Relaxed structures: I-42d CuPN2(100) on Fd-3m C(111)

1 cell of CuPN2(100) on 6 of C(111), with [010] along [1-21]; the film is strained by −1.5% and −2.1% in the plane and +1.9% along its normal. The learned potential PET-MAD placed the film on the substrate, for up to three pairs of terminations. DFT then relaxed up to 6 Å on each side of the interface, with the rest of the substrate held and the rest of the film rigid, and the same atoms of each slab alone.

The interface (84 C, 16 Cu, 6 H, 32 N and 16 P atoms), relaxed in r2SCAN+rVV10:
154
Lattice="0 4.3586 0 -7.5494 0 0 0 0 48" pbc="T T F"
H -6.289 0.726 7.106
H -3.773 0.726 7.106
H -1.257 0.726 7.106
H -7.548 2.905 7.106
H -5.031 2.905 7.106
H -2.515 2.905 7.106
C -6.291 0.726 8.206
C -3.774 0.726 8.206
C -1.258 0.726 8.206
C -5.032 2.905 8.206
C -2.516 2.905 8.206
C 0 2.905 8.206
C -5.032 1.452 8.69
C -2.516 1.452 8.69
C 0.001 1.452 8.69
C -6.29 3.631 8.69
C -3.774 3.631 8.69
C -1.258 3.631 8.69
C -5.033 1.452 10.232
C -2.516 1.452 10.232
C 0 1.452 10.232
C -6.291 3.632 10.232
C -3.775 3.632 10.232
C -1.258 3.632 10.232
C -5.033 0 10.745
C -2.516 0 10.745
C 0 0 10.745
C -6.291 2.179 10.745
C -3.774 2.179 10.745
C -1.258 2.179 10.745
C -5.033 0 12.282
C -2.517 0 12.282
C 0 0 12.282
C -6.291 2.179 12.282
C -3.775 2.179 12.282
C -1.258 2.179 12.282
C -6.291 0.726 12.796
C -3.775 0.726 12.796
C -1.258 0.726 12.796
C -5.033 2.906 12.796
C -2.517 2.906 12.796
C 0 2.906 12.796
C -6.291 0.726 14.337
C -3.775 0.726 14.337
C -1.258 0.726 14.337
C -5.033 2.906 14.337
C -2.517 2.906 14.337
C 0 2.906 14.337
C -5.033 1.453 14.85
C -2.517 1.453 14.85
C 0 1.453 14.85
C -6.291 3.632 14.85
C -3.775 3.632 14.85
C -1.258 3.632 14.85
C -5.033 1.453 16.391
C -2.517 1.453 16.391
C 0 1.453 16.391
C -6.291 3.632 16.391
C -3.775 3.632 16.391
C -1.258 3.632 16.391
C -5.033 0 16.905
C -2.517 0 16.905
C 0 0 16.905
C -6.291 2.179 16.905
C -3.775 2.179 16.905
C -1.258 2.179 16.905
C -7.543 0 18.448
C -5.027 0.005 18.436
C -2.506 4.354 18.447
C -6.287 2.185 18.465
C -3.777 2.186 18.451
C -1.252 2.182 18.467
C -6.28 0.729 18.918
C -3.772 0.73 18.91
C -1.244 0.723 18.963
C -7.547 2.909 18.994
C -5.032 2.916 18.965
C -2.518 2.9 18.978
C -6.263 0.746 20.445
C -3.794 0.753 20.414
C -1.235 0.718 20.512
C -2.522 2.897 20.549
C -7.535 2.903 20.638
C -5.036 2.944 20.717
C -5.022 1.469 20.875
C -7.504 1.412 20.996
C -2.536 1.409 20.994
C -3.745 3.704 21.041
C -1.273 3.622 21.081
C -6.303 3.696 21.066
P -2.872 0.315 22.478
N -1.494 3.802 22.551
Cu -6.638 0.483 22.693
N -3.382 1.079 23.778
Cu -1.602 2.274 23.778
N -7.25 1.793 23.909
N -5.41 3.787 24.133
P -4.368 0.425 24.918
P -6.278 2.614 24.879
Cu -0.562 0.48 25.076
N -5.233 1.607 25.678
N -7.239 3.356 26.052
N -3.462 4.042 26.054
N -1.603 1.534 26.445
Cu -6.229 0.459 27.138
P -2.551 0.434 27.161
Cu -4.42 2.643 27.184
P -0.644 2.613 27.179
N -1.584 3.712 27.952
N -3.492 1.182 28.304
N -7.222 1.88 28.304
N -5.357 3.711 28.706
Cu -0.669 0.458 29.444
Cu -2.492 2.604 29.444
P -4.399 0.442 29.453
P -6.315 2.621 29.452
N -5.357 1.531 30.206
N -7.266 3.361 30.57
N -3.447 4.059 30.57
N -1.583 1.532 30.972
Cu -6.267 0.425 31.711
P -2.54 0.442 31.719
Cu -4.444 2.637 31.711
P -0.625 2.621 31.72
N -1.583 3.711 32.472
N -3.492 1.182 32.837
N -7.222 1.88 32.836
N -5.357 3.711 33.239
P -4.399 0.442 33.986
Cu -0.669 0.458 33.977
P -6.315 2.621 33.985
Cu -2.492 2.604 33.977
N -5.357 1.531 34.739
N -7.266 3.361 35.103
N -3.447 4.059 35.103
N -1.571 1.532 35.461
Cu -6.349 0.477 36.248
P -2.529 0.46 36.258
Cu -4.404 2.625 36.267
P -0.626 2.615 36.271
N -1.577 3.719 36.967
N -3.476 1.187 37.333
N -7.264 1.885 37.388
N -5.408 3.743 37.627
P -4.419 0.408 38.474
P -6.303 2.655 38.486
Cu -2.111 3.205 38.726
N -5.32 1.571 39.204
N -7.117 3.402 39.676
N -3.583 4.104 39.675
Cu -0.692 0.561 39.83
Cu -3.671 2.046 40.153
N -1.756 2.057 40.318
P -0.355 2.588 40.938

The strained slab of I-42d CuPN2(100) alone (16 Cu, 32 N and 16 P atoms), relaxed in r2SCAN+rVV10:
64
Lattice="0 4.3586 0 -7.5494 0 0 0 0 32" pbc="T T F"
P -2.822 0.294 6.764
N -1.357 4.244 7.343
Cu -7.003 4.336 7.502
Cu -2.316 2.688 7.87
N -3.558 1.214 7.99
N -7.204 1.948 8.048
N -5.396 3.781 8.476
Cu -1.075 0.872 9.027
P -4.406 0.511 9.183
P -6.312 2.63 9.204
N -5.306 1.608 10.032
N -3.452 4.106 10.306
N -7.246 3.401 10.359
N -1.587 1.573 10.744
Cu -6.279 0.465 11.415
P -2.548 0.472 11.447
Cu -4.411 2.713 11.442
P -0.628 2.669 11.458
N -1.598 3.743 12.246
N -3.493 1.215 12.592
N -7.224 1.913 12.592
N -5.359 3.744 12.994
P -4.401 0.475 13.741
Cu -0.671 0.49 13.732
Cu -2.494 2.637 13.733
P -6.317 2.654 13.741
N -5.359 1.564 14.494
N -7.268 3.394 14.858
N -3.449 4.092 14.858
N -1.584 1.564 15.261
Cu -6.269 0.458 15.999
P -2.542 0.475 16.007
Cu -4.446 2.67 15.999
P -0.626 2.654 16.008
N -1.584 3.743 16.76
N -3.493 1.215 17.125
N -7.224 1.913 17.125
N -5.359 3.744 17.527
P -4.401 0.475 18.274
Cu -0.671 0.49 18.265
Cu -2.494 2.637 18.265
P -6.317 2.654 18.273
N -5.359 1.564 19.027
N -7.268 3.394 19.391
N -3.449 4.092 19.391
N -1.573 1.565 19.749
Cu -6.351 0.51 20.536
P -2.531 0.493 20.546
P -0.627 2.647 20.559
Cu -4.406 2.658 20.555
N -1.579 3.752 21.255
N -3.478 1.22 21.622
N -7.266 1.918 21.677
N -5.41 3.775 21.915
P -4.421 0.44 22.763
P -6.305 2.688 22.774
Cu -2.113 3.237 23.015
N -5.321 1.604 23.492
N -7.119 3.435 23.964
N -3.585 4.137 23.963
Cu -0.693 0.594 24.118
Cu -3.672 2.079 24.441
N -1.758 2.09 24.606
P -0.357 2.621 25.226
